Relaxed structures: C2/m HgCdO2(100) on P63mc ZnO(10-10)

3 cells of HgCdO2(100) on 4 of ZnO(10-10), with [001] along [1-210]; the film is strained by +0.1% and +0.0% in the plane and +0.5% along its normal. The learned potential PET-MAD placed the film on the substrate, for up to three pairs of terminations. DFT then relaxed up to 6 Å on each side of the interface, with the rest of the substrate held and the rest of the film rigid, and the same atoms of each slab alone.

The interface (24 Cd, 24 Hg, 112 O and 64 Zn atoms), relaxed in r2SCAN+rVV10:
224
Lattice="6.4641 0 0 0 10.4037 0 0 0 57.6" pbc="T T F"
O 1.613 3.217 6.904
O 4.845 3.217 6.904
O 1.613 8.418 6.904
O 4.845 8.418 6.904
Zn 1.609 5.027 7.228
Zn 4.841 5.027 7.228
Zn 1.609 10.229 7.228
Zn 4.841 10.229 7.228
Zn 3.229 2.608 7.706
Zn 6.461 2.608 7.706
Zn 3.229 7.809 7.706
Zn 6.461 7.809 7.706
O 3.225 0.644 7.833
O 6.457 0.644 7.833
O 3.225 5.846 7.833
O 6.457 5.846 7.833
O 3.231 3.235 9.662
O 6.463 3.235 9.662
Zn 3.231 5.194 9.735
Zn 6.463 5.194 9.735
O 3.231 8.436 9.662
O 6.463 8.436 9.662
Zn 3.231 10.396 9.735
Zn 6.463 10.396 9.735
O 1.615 0.644 10.612
O 4.847 0.644 10.612
Zn 1.615 2.624 10.58
Zn 4.847 2.624 10.58
O 1.615 5.846 10.612
O 4.847 5.846 10.612
Zn 1.615 7.826 10.58
Zn 4.847 7.826 10.58
Zn 1.616 0.002 12.466
Zn 4.848 0.002 12.466
O 1.616 3.228 12.466
O 4.848 3.228 12.466
Zn 1.616 5.204 12.466
Zn 4.848 5.204 12.466
O 1.616 8.43 12.466
O 4.848 8.43 12.466
O 0 0.627 13.399
O 3.232 0.627 13.399
Zn 0 2.603 13.399
Zn 3.232 2.603 13.399
O 0 5.829 13.399
O 3.232 5.829 13.399
Zn 0 7.805 13.399
Zn 3.232 7.805 13.399
Zn 0 0.002 15.265
Zn 3.232 0.002 15.265
O 0 3.228 15.265
O 3.232 3.228 15.265
Zn 0 5.204 15.265
Zn 3.232 5.204 15.265
O 0 8.43 15.265
O 3.232 8.43 15.265
O 1.616 0.627 16.198
O 4.848 0.627 16.198
Zn 1.616 2.603 16.198
Zn 4.848 2.603 16.198
O 1.616 5.829 16.198
O 4.848 5.829 16.198
Zn 1.616 7.805 16.198
Zn 4.848 7.805 16.198
Zn 1.616 0.002 18.064
Zn 4.848 0.002 18.064
O 1.616 3.228 18.064
O 4.848 3.228 18.064
Zn 1.616 5.204 18.064
Zn 4.848 5.204 18.064
O 1.616 8.43 18.064
O 4.848 8.43 18.064
O 0 0.627 18.997
O 3.232 0.627 18.997
Zn 0 2.603 18.997
Zn 3.232 2.603 18.997
O 0 5.829 18.997
O 3.232 5.829 18.997
Zn 0 7.805 18.997
Zn 3.232 7.805 18.997
Zn 0 0.002 20.863
Zn 3.232 0.002 20.863
O 0 3.228 20.863
O 3.232 3.228 20.863
Zn 0 5.204 20.863
Zn 3.232 5.204 20.863
O 0 8.43 20.863
O 3.232 8.43 20.863
O 1.616 0.627 21.796
O 4.848 0.627 21.796
Zn 1.616 2.603 21.796
Zn 4.848 2.603 21.796
O 1.616 5.829 21.796
O 4.848 5.829 21.796
Zn 1.616 7.805 21.796
Zn 4.848 7.805 21.796
O 4.837 3.259 23.646
O 1.594 8.438 23.639
O 4.833 8.45 23.646
Zn 1.645 0.009 23.652
Zn 4.849 0.024 23.67
O 1.582 3.235 23.686
Zn 1.663 5.216 23.689
Zn 4.832 5.237 23.687
O 0.023 0.674 24.541
Zn 3.223 7.723 24.484
Zn 6.435 7.77 24.52
O 3.24 0.686 24.58
Zn 6.408 2.633 24.585
Zn 3.235 2.659 24.561
O 0.021 5.805 24.592
O 3.248 5.784 24.693
O 3.073 8.482 26.284
Zn 0.149 0.005 26.388
O 0.011 8.466 26.379
Zn 3.202 0.018 26.452
O 3.243 3.247 26.472
Zn 6.438 5.2 26.499
O 6.262 3.2 26.567
Zn 3.426 5.203 26.851
Zn 1.561 7.539 26.948
Zn 1.541 2.576 26.982
Zn 4.737 8.092 27.202
O 4.946 0.336 27.27
O 5.016 6.18 27.305
O 1.65 0.719 27.368
Zn 4.66 2.254 27.39
O 1.623 5.739 27.405
O 4.002 8.461 29.069
O 3.967 1.768 29.245
O 3.83 4.822 29.202
Hg 2.075 8.498 29.604
Cd 5.258 10.284 29.601
Cd 5.19 6.611 29.663
Hg 2.054 1.655 29.793
Hg 1.982 4.931 29.851
Cd 5.227 3.349 30.079
O 0.181 8.489 30.181
O 0.155 1.562 30.372
O 0.103 5.052 30.475
O 4.706 6.782 31.926
O 4.718 10.21 31.878
O 4.719 3.279 32.226
Cd 6.091 8.499 32.533
Cd 6.098 1.507 32.637
Hg 2.86 6.798 32.623
Hg 2.873 10.206 32.591
Cd 6.087 5.085 32.686
Hg 2.831 3.285 32.765
O 0.948 3.289 33.331
O 1.006 6.818 33.316
O 1.019 10.197 33.297
O 5.453 1.463 34.809
O 5.453 4.931 34.809
O 5.453 8.399 34.809
Hg 3.624 1.611 35.547
Cd 0.391 3.344 35.546
Hg 3.624 5.079 35.547
Cd 0.391 6.812 35.546
Hg 3.624 8.547 35.547
Cd 0.391 10.28 35.546
O 1.795 1.762 36.283
O 1.795 5.23 36.283
O 1.795 8.698 36.283
O 6.204 3.197 37.738
O 6.204 6.665 37.738
O 6.204 10.133 37.738
Cd 1.142 1.61 38.475
Hg 4.375 3.345 38.476
Cd 1.142 5.078 38.475
Hg 4.375 6.813 38.476
Cd 1.142 8.546 38.475
Hg 4.375 10.281 38.476
O 2.547 0.028 39.213
O 2.547 3.496 39.213
O 2.547 6.964 39.213
O 0.492 1.463 40.667
O 0.492 4.931 40.667
O 0.492 8.399 40.667
Hg 5.127 1.611 41.405
Cd 1.893 3.344 41.404
Hg 5.127 5.079 41.405
Cd 1.893 6.812 41.404
Hg 5.127 8.547 41.405
Cd 1.893 10.28 41.404
O 3.298 1.762 42.142
O 3.298 5.23 42.142
O 3.298 8.698 42.142
O 1.243 3.197 43.596
O 1.243 6.665 43.596
O 1.243 10.133 43.596
Cd 2.645 1.61 44.333
Hg 5.878 3.345 44.334
Cd 2.645 5.078 44.333
Hg 5.878 6.813 44.334
Cd 2.645 8.546 44.333
Hg 5.878 10.281 44.334
O 4.05 0.028 45.071
O 4.05 3.496 45.071
O 4.05 6.964 45.071
O 2.082 1.657 46.576
O 2.082 5.125 46.576
O 2.082 8.592 46.576
Hg 0.214 1.661 47.186
Hg 0.214 5.129 47.186
Hg 0.214 8.597 47.186
Cd 3.437 3.398 47.275
Cd 3.437 6.866 47.275
Cd 3.437 10.334 47.275
O 4.821 1.672 47.815
O 4.821 5.14 47.815
O 4.821 8.608 47.815
O 3.019 3.402 49.602
O 3.019 6.87 49.602
O 3.019 10.337 49.602
Cd 4.466 1.669 50.053
Cd 4.466 5.137 50.053
Cd 4.466 8.604 50.053
Hg 1.12 3.4 50.154
Hg 1.12 6.868 50.154
Hg 1.12 10.336 50.154
O 5.696 3.404 50.683
O 5.696 6.872 50.683
O 5.696 10.34 50.683

The strained slab of C2/m HgCdO2(100) alone (24 Cd, 24 Hg and 48 O atoms), relaxed in r2SCAN+rVV10:
96
Lattice="6.4641 0 0 0 10.4037 0 0 0 34.56" pbc="T T F"
O 3.868 1.548 6.523
O 3.868 5.016 6.524
O 3.868 8.484 6.524
Hg 1.986 1.548 7.081
Hg 1.986 5.016 7.081
Hg 1.985 8.484 7.08
Cd 5.095 3.282 7.167
Cd 5.095 6.75 7.167
Cd 5.095 10.218 7.167
O 0.078 1.548 7.628
O 0.078 5.016 7.628
O 0.077 8.484 7.628
O 4.728 3.277 9.402
O 4.728 6.744 9.402
O 4.728 10.213 9.402
Cd 6.107 1.549 9.955
Hg 2.868 3.282 10.041
Cd 6.107 5.017 9.955
Hg 2.868 6.75 10.04
Cd 6.107 8.485 9.955
Hg 2.868 10.218 10.041
O 0.994 3.286 10.653
O 0.994 6.754 10.653
O 0.994 10.222 10.653
O 5.487 1.451 12.155
O 5.487 4.918 12.155
O 5.487 8.386 12.155
Hg 3.658 1.599 12.894
Cd 0.424 3.332 12.893
Hg 3.658 5.067 12.894
Cd 0.424 6.8 12.893
Hg 3.658 8.535 12.894
Cd 0.424 10.268 12.893
O 1.829 1.75 13.63
O 1.829 5.218 13.63
O 1.829 8.685 13.63
O 6.238 3.185 15.085
O 6.238 6.653 15.085
O 6.238 10.12 15.085
Cd 1.176 1.598 15.822
Hg 4.409 3.333 15.823
Cd 1.176 5.066 15.822
Hg 4.409 6.801 15.823
Cd 1.176 8.534 15.822
Hg 4.409 10.269 15.823
O 2.581 0.016 16.559
O 2.581 3.483 16.559
O 2.581 6.951 16.559
O 0.526 1.451 18.014
O 0.526 4.918 18.014
O 0.526 8.386 18.014
Hg 5.161 1.599 18.752
Cd 1.927 3.332 18.751
Hg 5.161 5.067 18.752
Cd 1.927 6.8 18.751
Hg 5.161 8.535 18.752
Cd 1.927 10.268 18.751
O 3.332 1.75 19.488
O 3.332 5.218 19.488
O 3.332 8.685 19.488
O 1.277 3.185 20.943
O 1.277 6.653 20.943
O 1.277 10.12 20.943
Cd 2.679 1.598 21.68
Hg 5.912 3.333 21.681
Cd 2.679 5.066 21.68
Hg 5.912 6.801 21.681
Cd 2.679 8.534 21.68
Hg 5.912 10.269 21.681
O 4.084 0.016 22.418
O 4.084 3.483 22.418
O 4.084 6.951 22.418
O 2.116 1.644 23.922
O 2.116 5.112 23.922
O 2.116 8.58 23.922
Hg 0.248 1.649 24.533
Hg 0.248 5.117 24.533
Hg 0.248 8.585 24.533
Cd 3.471 3.386 24.622
Cd 3.471 6.854 24.622
Cd 3.471 10.322 24.622
O 4.855 1.66 25.162
O 4.855 5.128 25.162
O 4.855 8.596 25.162
O 3.053 3.389 26.949
O 3.053 6.857 26.949
O 3.053 10.325 26.949
Cd 4.5 1.656 27.399
Cd 4.5 5.124 27.399
Cd 4.5 8.592 27.399
Hg 1.154 3.387 27.501
Hg 1.154 6.855 27.501
Hg 1.154 10.323 27.501
O 5.73 3.392 28.029
O 5.73 6.86 28.029
O 5.73 10.328 28.029
